Relaxed structures: Pt7In3

In Pt7In3, one Pt atom in 21 (site 1 of 4) was replaced by Ni or Au. All runs used one cell of 30 atoms, in which the atoms and the lattice relaxed.

Pt7In3 (P-1), relaxed in r2SCAN:
{"group": "P-1", "cell": {"a": 4.078, "b": 5.726, "c": 7.55, "alpha": 76.87, "beta": 74.37, "gamma": 89.99}, "sites": [["In", "1c", 0, 0.5, 0], ["In", "2i", 0.1949, 0.1216, 0.6108], ["Pt", "1a", 0, 0, 0], ["Pt", "2i", 0.2007, 0.6107, 0.5981], ["Pt", "2i", 0.3952, 0.1828, 0.2092], ["Pt", "2i", 0.4023, 0.6878, 0.1952]]}

Pt7In3 (P-1), relaxed in PBEsol:
{"group": "P-1", "cell": {"a": 4.05, "b": 5.692, "c": 7.513, "alpha": 77.1, "beta": 74.38, "gamma": 89.99}, "sites": [["In", "1c", 0, 0.5, 0], ["In", "2i", 0.1952, 0.1198, 0.6101], ["Pt", "1a", 0, 0, 0], ["Pt", "2i", 0.2007, 0.6093, 0.5983], ["Pt", "2i", 0.3961, 0.1843, 0.2075], ["Pt", "2i", 0.4019, 0.6886, 0.1959]]}

Ni substituting for Pt (site 1 of 4) in Pt7In3 (P-1), 1 in 21, relaxed in r2SCAN:
{"group": "P-1", "cell": {"a": 7.006, "b": 7.548, "c": 9.931, "alpha": 84.96, "beta": 89.72, "gamma": 69.85}, "sites": [["In", "1b", 0, 0, 0.5], ["In", "2i", 0.1415, 0.6168, 0.0239], ["In", "2i", 0.1871, 0.3899, 0.3076], ["In", "2i", 0.3312, 0.0008, 0.8349], ["In", "2i", 0.477, 0.6119, 0.3576], ["Ni", "1a", 0, 0, 0], ["Pt", "2i", 0.0738, 0.8069, 0.7668], ["Pt", "2i", 0.0755, 0.7946, 0.2596], ["Pt", "2i", 0.1412, 0.5976, 0.5304], ["Pt", "2i", 0.1932, 0.4026, 0.8037], ["Pt", "2i", 0.2544, 0.2064, 0.0685], ["Pt", "2i", 0.2597, 0.1956, 0.5709], ["Pt", "2i", 0.3329, 0.0007, 0.3312], ["Pt", "2i", 0.399, 0.8074, 0.0925], ["Pt", "2i", 0.4112, 0.7921, 0.5966], ["Pt", "2i", 0.4761, 0.5952, 0.8638]]}

Ni substituting for Pt (site 1 of 4) in Pt7In3 (P-1), 1 in 21, relaxed in PBEsol:
{"group": "P-1", "cell": {"a": 6.964, "b": 7.504, "c": 9.873, "alpha": 84.82, "beta": 89.66, "gamma": 70.08}, "sites": [["In", "1b", 0, 0, 0.5], ["In", "2i", 0.1403, 0.6169, 0.0246], ["In", "2i", 0.1882, 0.3907, 0.3069], ["In", "2i", 0.3302, 0.0006, 0.8353], ["In", "2i", 0.4764, 0.6111, 0.3584], ["Ni", "1a", 0, 0, 0], ["Pt", "2i", 0.0733, 0.8058, 0.7663], ["Pt", "2i", 0.0751, 0.796, 0.2601], ["Pt", "2i", 0.1403, 0.5977, 0.5307], ["Pt", "2i", 0.1938, 0.4025, 0.8035], ["Pt", "2i", 0.2556, 0.2053, 0.0688], ["Pt", "2i", 0.26, 0.1962, 0.5708], ["Pt", "2i", 0.3332, 0.0007, 0.3314], ["Pt", "2i", 0.4002, 0.8066, 0.0934], ["Pt", "2i", 0.4104, 0.7936, 0.5969], ["Pt", "2i", 0.4752, 0.5954, 0.8644]]}

Au substituting for Pt (site 1 of 4) in Pt7In3 (P-1), 1 in 21, relaxed in r2SCAN:
{"group": "P-1", "cell": {"a": 7.038, "b": 7.573, "c": 9.964, "alpha": 84.8, "beta": 89.76, "gamma": 70.16}, "sites": [["Au", "1a", 0, 0, 0], ["In", "1b", 0, 0, 0.5], ["In", "2i", 0.149, 0.6052, 0.0245], ["In", "2i", 0.1876, 0.3884, 0.3096], ["In", "2i", 0.3389, 0.9993, 0.8303], ["In", "2i", 0.4803, 0.6106, 0.3572], ["Pt", "2i", 0.0749, 0.8043, 0.7613], ["Pt", "2i", 0.0801, 0.7895, 0.2632], ["Pt", "2i", 0.1416, 0.5963, 0.5302], ["Pt", "2i", 0.1902, 0.4006, 0.803], ["Pt", "2i", 0.2539, 0.2085, 0.0708], ["Pt", "2i", 0.2594, 0.1945, 0.571], ["Pt", "2i", 0.3312, 0.9995, 0.3329], ["Pt", "2i", 0.4084, 0.8028, 0.0945], ["Pt", "2i", 0.4129, 0.7909, 0.5948], ["Pt", "2i", 0.4721, 0.5992, 0.8626]]}

Au substituting for Pt (site 1 of 4) in Pt7In3 (P-1), 1 in 21, relaxed in PBEsol:
{"group": "P-1", "cell": {"a": 6.994, "b": 7.532, "c": 9.899, "alpha": 84.69, "beta": 89.82, "gamma": 70.42}, "sites": [["Au", "1a", 0, 0, 0], ["In", "1b", 0, 0, 0.5], ["In", "2i", 0.1475, 0.6052, 0.0252], ["In", "2i", 0.1887, 0.3891, 0.3087], ["In", "2i", 0.3382, 0.9994, 0.8307], ["In", "2i", 0.4789, 0.61, 0.3581], ["Pt", "2i", 0.0745, 0.8035, 0.7616], ["Pt", "2i", 0.0787, 0.7915, 0.2634], ["Pt", "2i", 0.1406, 0.5964, 0.5305], ["Pt", "2i", 0.1916, 0.4009, 0.8024], ["Pt", "2i", 0.2551, 0.207, 0.0705], ["Pt", "2i", 0.2598, 0.1953, 0.5707], ["Pt", "2i", 0.3314, 0.9997, 0.3329], ["Pt", "2i", 0.4081, 0.8022, 0.0949], ["Pt", "2i", 0.4117, 0.7926, 0.5951], ["Pt", "2i", 0.4715, 0.599, 0.8632]]}
